Relaxed surfaces of HgZn2S2Se (Cmc21)

Miller indices refer to the conventional cell with roughly a = 11.8 Å, b = 6.9 Å, c = 6.5 Å. A slab's termination, or an adsorbate's site, needn't be the most stable one. Unless it was free, the lattice is the bulk crystal's, which may come from another functional.

A (100) slab (4 Hg, 8 S, 4 Se and 8 Zn atoms), relaxed in r2SCAN+rVV10 with the first 8 atoms held:
24
Lattice="6.474 0 0 0 6.8568 0 0 0 24.0052" pbc="T T F"
Se 2.644 2.101 10.945
Hg 6.465 2.164 10.945
Hg 3.228 4.693 10.945
Se 5.881 4.755 10.945
Zn 3.333 1.083 13.06
S 5.664 1.057 13.113
Zn 0.096 5.774 13.06
S 2.427 5.8 13.113
S 2.434 2.32 7.017
S 5.671 4.537 7.017
Zn 0.277 2.642 7.546
Zn 3.514 4.215 7.546
S 5.649 1.049 8.77
Zn 3.298 1.112 8.77
Zn 0.061 5.745 8.77
S 2.412 5.808 8.77
S 2.422 2.355 14.773
S 5.659 4.502 14.773
Zn 0.065 2.334 14.892
Zn 3.302 4.523 14.892
Hg 3.544 0.817 16.48
Hg 0.307 6.04 16.48
Se 5.937 1.522 17.116
Se 2.7 5.334 17.116

A (110) slab (4 Hg, 8 S, 4 Se and 8 Zn atoms), relaxed in r2SCAN+rVV10:
24
Lattice="6.474 0 0 0 6.9016 0 0 0 24.0794" pbc="T T F"
S 5.622 0.388 6.987
Se 2.694 3.023 7.006
Zn 3.53 0.891 7.622
Hg 0.267 2.494 7.589
Zn 0.012 6.307 8.881
S 2.369 6.317 8.918
Zn 3.289 4.16 9.074
S 5.633 4.175 9.217
Se 5.81 0.754 10.855
Hg 3.141 0.719 11.024
S 2.378 3.172 11.006
Zn 0.039 3.107 11.095
Zn 3.276 3.973 12.984
S 5.615 3.908 13.073
Hg 6.378 6.361 13.056
Se 2.573 6.326 13.224
S 2.396 2.905 14.862
Zn 0.052 2.92 15.005
Zn 3.249 0.773 15.198
S 5.606 0.763 15.161
Hg 3.504 4.586 16.491
Zn 0.293 6.189 16.458
Se 5.931 4.057 17.073
S 2.385 6.692 17.092

A (310) slab (6 Hg, 12 S, 6 Se and 12 Zn atoms), relaxed in r2SCAN+rVV10:
36
Lattice="6.474 0 0 0 11.9022 0 0 0 22.4014" pbc="T T F"
Se 5.997 7.218 6.779
S 5.666 2.873 6.909
S 5.658 10.985 7.22
Zn 3.614 2.881 7.724
Hg 3.632 7.107 7.661
Zn 3.547 11.025 7.881
Zn 6.455 1.056 8.077
Hg 6.313 4.977 8.107
S 2.361 1.044 8.196
Zn 6.467 9.101 8.264
Se 2.529 4.881 8.476
S 2.372 9.159 8.477
Se 5.797 1.277 10.47
S 5.6 8.834 10.452
Zn 3.257 8.883 10.645
Hg 3.138 1.19 10.74
S 5.622 5.081 10.694
Zn 3.291 5.088 10.823
Zn 0.054 7.021 11.579
S 2.385 7.028 11.707
Hg 6.375 10.919 11.662
Zn 0.02 3.226 11.757
S 2.363 3.275 11.949
Se 2.56 10.833 11.931
S 5.609 2.95 13.924
Se 5.766 7.228 13.925
Zn 3.23 3.009 14.138
S 5.598 11.066 14.205
Hg 3.076 7.133 14.294
Zn 3.218 11.053 14.324
Zn 0.31 1.084 14.52
Hg 0.395 5.003 14.74
Zn 0.377 9.229 14.677
S 2.421 1.124 15.182
S 2.429 9.236 15.493
Se 2.76 4.891 15.622

A (010) slab (6 Hg, 12 S, 6 Se and 12 Zn atoms), relaxed in r2SCAN+rVV10:
36
Lattice="6.474 0 0 0 11.9796 0 0 0 22.3114" pbc="T T F"
S 2.425 2.24 6.913
S 2.425 9.739 6.913
Se 2.753 5.99 7.056
Zn 0.362 2.083 7.704
Zn 0.362 9.897 7.704
Hg 3.029 0 7.764
Hg 0.352 5.99 7.808
Se 5.743 0 8.124
Zn 3.231 3.928 8.274
Zn 3.231 8.051 8.274
S 5.607 3.854 8.449
S 5.607 8.126 8.449
S 2.355 3.845 10.46
S 2.355 8.134 10.46
Se 2.615 0 10.575
Zn 0.008 3.914 10.643
Zn 0.008 8.066 10.643
Hg 6.467 0 10.766
Hg 3.23 5.99 11.546
Zn 3.245 2.076 11.669
Se 5.852 5.99 11.736
Zn 3.245 9.904 11.669
S 5.592 2.144 11.851
S 5.592 9.835 11.851
S 2.37 2.136 13.862
S 2.37 9.844 13.862
Zn 6.467 2.061 14.037
Zn 6.467 9.918 14.037
Se 2.506 5.99 14.187
Hg 3.589 0 14.504
Hg 6.266 5.99 14.548
Zn 3.599 3.907 14.608
Zn 3.599 8.072 14.608
Se 5.99 0 15.255
S 5.662 3.749 15.398
S 5.662 8.23 15.398
